Relaxed structures: Pnma LaAsTe(001) on Fd-3m Si(100)

4 cells of LaAsTe(001) on 9 of Si(100), with [010] along [01-3]; the film is strained by +3.9% and −3.3% in the plane and +0.2% along its normal. The learned potential PET-MAD placed the film on the substrate, for up to three pairs of terminations. DFT then relaxed up to 6 Å on each side of the interface, with the rest of the substrate held and the rest of the film rigid, and the same atoms of each slab alone.

The interface (40 As, 18 H, 40 La, 153 Si and 40 Te atoms), relaxed in r2SCAN+rVV10:
291
Lattice="3.8403 7.6806 0 -15.3612 3.8403 0 0 0 64" pbc="T T F"
H -5.758 1.659 7.584
H -1.917 1.659 7.584
H -13.438 5.5 7.584
H -9.598 5.5 7.584
H -5.758 5.5 7.584
H -1.917 5.5 7.584
H 1.923 5.5 7.584
H -9.598 9.34 7.584
H -5.758 9.34 7.584
H -13.447 3.691 8.734
H -9.606 3.691 8.734
H -5.766 3.69 8.734
H -1.926 3.691 8.734
H -13.447 7.531 8.734
H -9.606 7.531 8.734
H -5.766 7.531 8.734
H -1.926 7.531 8.734
H 1.915 7.531 8.734
Si -5.761 2.223 8.958
Si -1.921 2.223 8.958
Si -13.441 6.063 8.958
Si -9.601 6.063 8.958
Si -5.761 6.063 8.958
Si -1.921 6.063 8.958
Si 1.92 6.063 8.958
Si -9.601 9.904 8.958
Si -5.761 9.904 8.958
Si -3.842 1.895 10.249
Si -0.001 1.895 10.249
Si -11.522 5.736 10.249
Si -7.682 5.736 10.249
Si -3.842 5.736 10.249
Si -0.001 5.736 10.249
Si -11.522 9.576 10.249
Si -7.682 9.576 10.249
Si -3.842 9.576 10.249
Si -11.521 3.818 11.605
Si -7.68 3.818 11.605
Si -3.84 3.818 11.605
Si 0 3.818 11.605
Si -11.521 7.658 11.605
Si -7.68 7.658 11.605
Si -3.84 7.658 11.605
Si 0 7.658 11.605
Si -11.521 11.498 11.605
Si -13.441 3.842 12.961
Si -9.601 3.842 12.961
Si -5.761 3.842 12.961
Si -1.921 3.842 12.961
Si 1.92 3.842 12.961
Si -9.601 7.683 12.961
Si -5.761 7.683 12.961
Si -1.921 7.683 12.961
Si 1.92 7.683 12.961
Si -5.76 1.92 14.316
Si -1.92 1.92 14.316
Si -13.441 5.76 14.316
Si -9.601 5.76 14.316
Si -5.76 5.76 14.316
Si -1.92 5.76 14.316
Si 1.92 5.76 14.316
Si -9.601 9.601 14.316
Si -5.76 9.601 14.316
Si -7.681 1.92 15.674
Si -3.84 1.92 15.674
Si 0 1.92 15.674
Si -11.521 5.76 15.674
Si -7.681 5.76 15.674
Si -3.84 5.76 15.674
Si 0 5.76 15.674
Si -11.521 9.601 15.674
Si -7.681 9.601 15.674
Si 0 0 17.032
Si -11.521 3.84 17.032
Si -7.681 3.84 17.032
Si -3.84 3.84 17.032
Si 0 3.84 17.032
Si -11.521 7.681 17.032
Si -7.681 7.681 17.032
Si -3.84 7.681 17.032
Si 0 7.681 17.032
Si -13.441 3.84 18.389
Si -9.601 3.84 18.389
Si -5.76 3.84 18.389
Si -1.92 3.84 18.389
Si 1.92 3.84 18.389
Si -9.601 7.681 18.389
Si -5.76 7.681 18.389
Si -1.92 7.681 18.389
Si 1.92 7.681 18.389
Si -5.76 1.92 19.747
Si -1.92 1.92 19.747
Si -13.441 5.76 19.747
Si -9.601 5.76 19.747
Si -5.76 5.76 19.747
Si -1.92 5.76 19.747
Si 1.92 5.76 19.747
Si -9.601 9.601 19.747
Si -5.76 9.601 19.747
Si -7.681 1.92 21.105
Si -3.84 1.92 21.105
Si 0 1.92 21.105
Si -11.521 5.76 21.105
Si -7.681 5.76 21.105
Si -3.84 5.76 21.105
Si 0 5.76 21.105
Si -11.521 9.601 21.105
Si -7.681 9.601 21.105
Si 0 0 22.462
Si -11.521 3.84 22.462
Si -7.681 3.84 22.462
Si -3.84 3.84 22.462
Si 0 3.84 22.462
Si -11.521 7.681 22.462
Si -7.681 7.681 22.462
Si -3.84 7.681 22.462
Si 0 7.681 22.462
Si -13.441 3.84 23.82
Si -9.601 3.84 23.82
Si -5.76 3.84 23.82
Si -1.92 3.84 23.82
Si 1.92 3.84 23.82
Si -9.601 7.681 23.82
Si -5.76 7.681 23.82
Si -1.92 7.681 23.82
Si 1.92 7.681 23.82
Si -5.76 1.92 25.178
Si -1.92 1.92 25.178
Si -13.441 5.76 25.178
Si -9.601 5.76 25.178
Si -5.76 5.76 25.178
Si -1.92 5.76 25.178
Si 1.92 5.76 25.178
Si -9.601 9.601 25.178
Si -5.76 9.601 25.178
Si -3.832 1.864 26.527
Si -0.01 1.898 26.536
Si -0.005 5.734 26.522
Si -11.517 5.814 26.519
Si -7.676 9.517 26.513
Si -11.521 9.655 26.517
Si -7.68 1.964 26.572
Si -7.678 5.7 26.565
Si -3.842 5.846 26.564
Si -11.504 3.811 27.727
Si -3.831 3.841 27.776
Si -15.306 3.85 27.936
Si -0.044 3.816 27.873
Si -7.72 7.597 27.92
Si -0.014 7.607 27.919
Si -11.489 7.776 27.878
Si -7.649 3.827 28.039
Si -3.794 7.797 28.01
Si 1.899 3.861 29.147
Si -13.306 3.819 29.195
Si -9.726 3.978 29.208
Si -1.989 3.955 29.224
Si 1.945 7.74 29.219
Si -5.595 3.767 29.3
Si -9.63 7.739 29.339
Si -5.815 7.767 29.283
Si -1.842 7.751 29.448
Si -12.739 5.778 30.334
Si -2.372 2.035 30.449
Si -5.02 5.778 30.377
Si 1.429 5.761 30.418
Si -6.511 9.726 30.422
Si -10.291 5.868 30.603
Si -2.628 5.855 30.635
Si -8.939 9.666 30.621
Si -4.768 1.918 30.689
Te -12.29 8.678 32.235
La -0.239 4.038 32.31
Te -14.269 5.051 32.287
Te -3.931 8.662 32.254
La -8.959 3.944 32.486
Te -5.935 4.891 32.555
La 1.923 7.817 32.607
La -6.97 7.828 32.652
As -4.703 1.753 33.245
As -2.594 5.761 33.152
As -9.32 9.643 33.211
As -11.243 5.403 33.637
As -2.595 2.753 34.042
As -0.607 6.877 33.959
As -11.148 2.881 34.313
As -9.227 6.515 34.354
Te 0.652 3.639 35.444
La -11.559 8.124 35.438
La -2.959 8.218 35.376
Te -7.873 3.573 35.549
La -4.79 4.303 35.49
La -13.515 4.377 35.508
Te -5.948 7.373 35.617
Te 2.692 7.358 35.618
La -1.525 2.384 37.44
La -8.246 6.224 37.44
La 0.395 6.224 37.44
La -6.325 10.064 37.44
Te -4.612 1.67 37.483
Te -11.332 5.51 37.483
Te -2.692 5.51 37.483
Te -9.412 9.35 37.483
As -14.435 4.866 38.648
As -5.795 4.866 38.648
As -12.515 8.706 38.648
As -3.875 8.706 38.648
As -7.921 3.496 39.455
As 0.72 3.496 39.455
As -6.001 7.336 39.455
As 2.64 7.336 39.455
Te -11.034 2.851 40.625
Te -2.393 2.851 40.625
Te -9.114 6.691 40.625
Te -0.473 6.691 40.625
La -5.479 2.137 40.672
La -12.199 5.977 40.672
La -3.558 5.977 40.672
La -10.279 9.818 40.672
La -8.839 4.057 42.625
La -0.198 4.057 42.625
La -6.919 7.897 42.625
La 1.722 7.897 42.625
Te -14.395 4.773 42.672
Te -5.754 4.773 42.672
Te -12.474 8.614 42.672
Te -3.834 8.614 42.672
As -4.559 1.578 43.842
As -11.28 5.419 43.842
As -2.639 5.419 43.842
As -9.36 9.259 43.842
As -11.082 2.943 44.648
As -2.441 2.943 44.648
As -9.162 6.784 44.648
As -0.521 6.784 44.648
Te -7.973 3.589 45.813
Te 0.668 3.589 45.813
Te -6.053 7.429 45.813
Te 2.588 7.429 45.813
La -13.527 4.305 45.859
La -4.886 4.305 45.859
La -11.607 8.146 45.859
La -2.966 8.146 45.859
La -1.525 2.384 47.818
La -8.246 6.224 47.818
La 0.395 6.224 47.818
La -6.325 10.064 47.818
Te -4.612 1.67 47.862
Te -11.332 5.51 47.862
Te -2.692 5.51 47.862
Te -9.412 9.35 47.862
As -14.435 4.866 49.026
As -5.795 4.866 49.026
As -12.515 8.706 49.026
As -3.875 8.706 49.026
As -7.921 3.496 49.834
As 0.72 3.496 49.834
As -6.001 7.336 49.834
As 2.64 7.336 49.834
Te -11.034 2.851 51.004
Te -2.393 2.851 51.004
Te -9.114 6.691 51.004
Te -0.473 6.691 51.004
La -5.479 2.137 51.051
La -12.199 5.977 51.051
La -3.558 5.977 51.051
La -10.279 9.818 51.051
Te -14.517 4.82 52.876
Te -5.876 4.82 52.876
Te -12.597 8.66 52.876
Te -3.956 8.66 52.876
La -8.906 4.049 53.113
La -0.265 4.049 53.113
La -6.986 7.889 53.113
La 1.655 7.889 53.113
As -4.548 1.635 54.276
As -11.268 5.475 54.276
As -2.628 5.475 54.276
As -9.348 9.315 54.276
As -11.139 2.889 55.162
As -2.498 2.889 55.162
As -9.219 6.729 55.162
As -0.578 6.729 55.162
La -13.735 4.417 55.841
La -5.094 4.417 55.841
La -11.815 8.257 55.841
La -3.174 8.257 55.841
Te -7.968 3.481 56.419
Te 0.672 3.481 56.419
Te -6.048 7.321 56.419
Te 2.593 7.321 56.419

The strained slab of Pnma LaAsTe(001) alone (40 As, 40 La and 40 Te atoms), relaxed in r2SCAN+rVV10:
120
Lattice="3.8403 7.6806 0 -15.3612 3.8403 0 0 0 38.4" pbc="T T F"
Te -14.336 4.887 7.099
Te -5.695 4.887 7.099
Te -12.416 8.727 7.099
Te -3.775 8.727 7.099
La -8.618 3.994 7.575
La 0.022 3.993 7.575
La -6.698 7.834 7.575
La 1.943 7.834 7.575
As -4.521 1.669 8.291
As -11.241 5.51 8.291
As -2.6 5.51 8.291
As -9.321 9.351 8.291
As -11.044 2.913 9.207
As -2.404 2.913 9.207
As -9.124 6.753 9.207
As -0.484 6.753 9.207
La -13.456 4.339 10.359
La -4.815 4.339 10.359
La -11.536 8.179 10.359
La -2.895 8.179 10.359
Te -7.858 3.592 10.55
Te 0.783 3.592 10.55
Te -5.938 7.432 10.55
Te 2.703 7.432 10.55
Te -4.607 1.718 12.44
La -1.52 2.432 12.396
Te -11.327 5.558 12.44
Te -2.687 5.558 12.44
La -8.241 6.272 12.396
La 0.4 6.272 12.396
Te -9.407 9.398 12.44
La -6.32 10.112 12.396
As -14.431 4.914 13.605
As -5.79 4.914 13.605
As -12.51 8.754 13.605
As -3.87 8.754 13.605
As -7.916 3.544 14.412
As 0.725 3.544 14.412
As -5.996 7.384 14.412
As 2.645 7.384 14.412
La -5.474 2.185 15.629
Te -11.029 2.899 15.582
Te -2.388 2.899 15.582
La -12.194 6.025 15.629
La -3.554 6.025 15.629
Te -9.109 6.739 15.582
Te -0.468 6.739 15.582
La -10.274 9.866 15.629
La -8.834 4.105 17.582
La -0.193 4.105 17.582
Te -14.39 4.822 17.629
Te -5.749 4.822 17.629
La -6.914 7.946 17.582
La 1.727 7.946 17.582
Te -12.469 8.662 17.629
Te -3.829 8.662 17.629
As -4.554 1.627 18.799
As -11.275 5.467 18.799
As -2.634 5.467 18.799
As -9.355 9.307 18.799
As -11.077 2.991 19.605
As -2.436 2.991 19.605
As -9.157 6.832 19.605
As -0.516 6.832 19.605
Te -7.968 3.637 20.77
Te 0.673 3.637 20.77
La -13.522 4.354 20.816
La -4.881 4.354 20.816
Te -6.048 7.477 20.77
Te 2.593 7.477 20.77
La -11.602 8.194 20.816
La -2.961 8.194 20.816
Te -4.607 1.718 22.819
La -1.52 2.432 22.775
Te -11.327 5.558 22.819
Te -2.687 5.558 22.819
La -8.241 6.272 22.775
La 0.4 6.272 22.775
Te -9.407 9.398 22.819
La -6.32 10.112 22.775
As -14.431 4.914 23.983
As -5.79 4.914 23.983
As -12.51 8.754 23.983
As -3.87 8.754 23.983
As -7.916 3.544 24.79
As 0.725 3.544 24.79
As -5.996 7.384 24.79
As 2.645 7.384 24.79
La -5.474 2.185 26.007
Te -11.029 2.899 25.96
Te -2.388 2.899 25.96
La -12.194 6.025 26.007
La -3.554 6.025 26.007
Te -9.109 6.739 25.96
Te -0.468 6.739 25.96
La -10.274 9.866 26.007
Te -14.512 4.868 27.833
Te -5.871 4.868 27.833
Te -12.592 8.708 27.833
Te -3.951 8.708 27.833
La -8.901 4.097 28.07
La -0.26 4.097 28.07
La -6.981 7.937 28.07
La 1.66 7.937 28.07
As -4.543 1.683 29.233
As -11.263 5.523 29.233
As -2.623 5.523 29.233
As -9.343 9.363 29.233
As -11.134 2.937 30.119
As -2.494 2.937 30.119
As -9.214 6.777 30.119
As -0.573 6.777 30.119
La -13.73 4.465 30.798
La -5.089 4.465 30.798
La -11.81 8.305 30.798
La -3.169 8.305 30.798
Te -7.963 3.529 31.376
Te 0.677 3.529 31.376
Te -6.043 7.369 31.376
Te 2.598 7.369 31.376
